Relaxed crystal structures

Li6CoO4 (P42/nmc), relaxed in r2SCAN:
{"group": "P4_2/nmc", "origin": 2, "cell": {"a": 6.49, "c": 4.615}, "sites": [["Li", "4d", 0.25, 0.25, 0.2032], ["Li", "8f", 0.5321, 0.4679, 0.25], ["Co", "2a", 0.75, 0.25, 0.75], ["O", "8g", 0.25, 0.014, 0.4647]]}

Li4CoO4 (Cmcm), relaxed in r2SCAN:
{"group": "Cmcm", "cell": {"a": 7.758, "b": 7.342, "c": 6.076}, "sites": [["Li", "8e", 0.1594, 0, 0], ["Li", "8g", 0.3505, 0.2271, 0.25], ["Co", "4c", 0, 0.3398, 0.25], ["O", "8f", 0, 0.2032, 0.0023], ["O", "8g", 0.1983, 0.4649, 0.25]]}

Li5CoO4 (Pmmn), relaxed in r2SCAN:
{"group": "Pmmn", "origin": 2, "cell": {"a": 6.456, "b": 6.283, "c": 4.681}, "sites": [["Li", "2a", 0.25, 0.25, 0.2183], ["Li", "8g", 0.5498, 0.4933, 0.2526], ["Co", "2b", 0.25, 0.75, 0.2226], ["O", "4e", 0.25, 0.9935, 0.4466], ["O", "4f", 0.5089, 0.25, 0.9979]]}

Li7Co2O7 (P-31m), relaxed in r2SCAN:
{"group": "P-31m", "cell": {"a": 4.906, "c": 6.888}, "sites": [["Li", "1a", 0, 0, 0], ["Li", "6k", 0.716, 0, 0.3054], ["Co", "2c", "1/3", "2/3", 0], ["O", "6k", 0.3645, 0, 0.1552], ["O", "1b", 0, 0, 0.5]]}

Li6Co3O7 (P-31m), relaxed in r2SCAN:
{"group": "P-31m", "cell": {"a": 4.969, "c": 6.965}, "sites": [["Co", "1a", 0, 0, 0], ["Li", "6k", 0.7148, 0, 0.3084], ["Co", "2c", "1/3", "2/3", 0], ["O", "6k", 0.3582, 0, 0.1559], ["O", "1b", 0, 0, 0.5]]}

Li6MgCo2O7 (P-31m), no spin, relaxed in r2SCAN:
{"group": "P-31m", "cell": {"a": 4.928, "c": 7.025}, "sites": [["Mg", "1a", 0, 0, 0], ["Li", "6k", 0.7097, 0, 0.3091], ["Co", "2c", "1/3", "2/3", 0], ["O", "6k", 0.3535, 0, 0.1551], ["O", "1b", 0, 0, 0.5]]}

Li8Co2O7 (P-31m), no spin, relaxed in r2SCAN:
{"group": "P-31m", "cell": {"a": 4.967, "c": 6.937}, "sites": [["Li", "2e", 0, 0, 0.1286], ["Li", "6k", 0.6874, 0, 0.3171], ["Co", "2c", "1/3", "2/3", 0], ["O", "6k", 0.3607, 0, 0.1623], ["O", "1b", 0, 0, 0.5]]}

Na2Li4CoO4 (P42/nmc), relaxed in r2SCAN:
{"group": "P4_2/nmc", "origin": 2, "cell": {"a": 6.917, "c": 4.908}, "sites": [["Na", "4d", 0.25, 0.25, 0.2225], ["Li", "8f", 0.5439, 0.4561, 0.25], ["Co", "2a", 0.75, 0.25, 0.75], ["O", "8g", 0.25, 0.9875, 0.4812]]}

Li2CoO3 (C2/m), relaxed in r2SCAN:
{"group": "C2/m", "cell": {"a": 4.878, "b": 8.352, "c": 4.956, "beta": 109.71}, "sites": [["Li", "2a", 0, 0, 0], ["Li", "2d", 0, 0.5, 0.5], ["Li", "4g", 0, 0.341, 0], ["Co", "4h", 0, 0.1714, 0.5], ["O", "4i", 0.2172, 0, 0.7236], ["O", "8j", 0.2481, 0.1816, 0.277]]}
